Relaxed crystal structures

EuHgSnS4 (Ama2), relaxed in r2SCAN+rVV10:
{"group": "Ama2", "cell": {"a": 10.247, "b": 10.31, "c": 6.615}, "sites": [["Eu", "4a", 0, 0, 0], ["Hg", "4b", 0.25, 0.175, 0.461], ["Sn", "4b", 0.25, 0.2885, 0.9904], ["S", "4b", 0.25, 0.0832, 0.8025], ["S", "4b", 0.25, 0.4468, 0.7314], ["S", "8c", 0.0678, 0.2664, 0.2199]]}

Eu2SiS4 (P21/m), relaxed in r2SCAN+rVV10:
{"group": "P2_1/m", "cell": {"a": 6.496, "b": 6.519, "c": 8.038, "beta": 108.19}, "sites": [["Eu", "2e", 0.7727, 0.25, 0.57], ["Eu", "2e", 0.7183, 0.25, 0.0508], ["Si", "2e", 0.2784, 0.25, 0.202], ["S", "2e", 0.0841, 0.25, 0.3709], ["S", "2e", 0.1078, 0.25, 0.9302], ["S", "4f", 0.4947, -0.0017, 0.2619]]}

EuSO4 (P21/m), relaxed in r2SCAN+rVV10:
{"group": "P2_1/m", "cell": {"a": 4.674, "b": 5.189, "c": 6.815, "beta": 113.54}, "sites": [["Eu", "2e", 0.6551, 0.25, 0.2621], ["S", "2e", 0.1566, 0.75, 0.2251], ["O", "2e", 0.8759, 0.75, 0.0276], ["O", "2e", 0.4386, 0.75, 0.1742], ["O", "4f", 0.1676, 0.981, 0.3577]]}

Eu(OCN)2 (Fdd2), relaxed in r2SCAN+rVV10:
{"group": "Fdd2", "cell": {"a": 11.434, "b": 11.285, "c": 5.996}, "sites": [["Eu", "8a", 0, 0, 0], ["N", "16b", 0.0552, 0.1413, 0.3333], ["C", "16b", -0.0112, 0.1278, 0.4828], ["O", "16b", 0.9209, 0.1103, 0.6351]]}

EuSO4 (Cmcm), relaxed in r2SCAN+rVV10:
{"group": "Cmcm", "cell": {"a": 7.195, "b": 6.463, "c": 7.312}, "sites": [["Eu", "4c", 0, 0.6553, 0.25], ["S", "4c", 0, 0.1553, 0.25], ["O", "8g", 0.166, 0.0197, 0.25], ["O", "8f", 0, 0.2919, 0.0873]]}
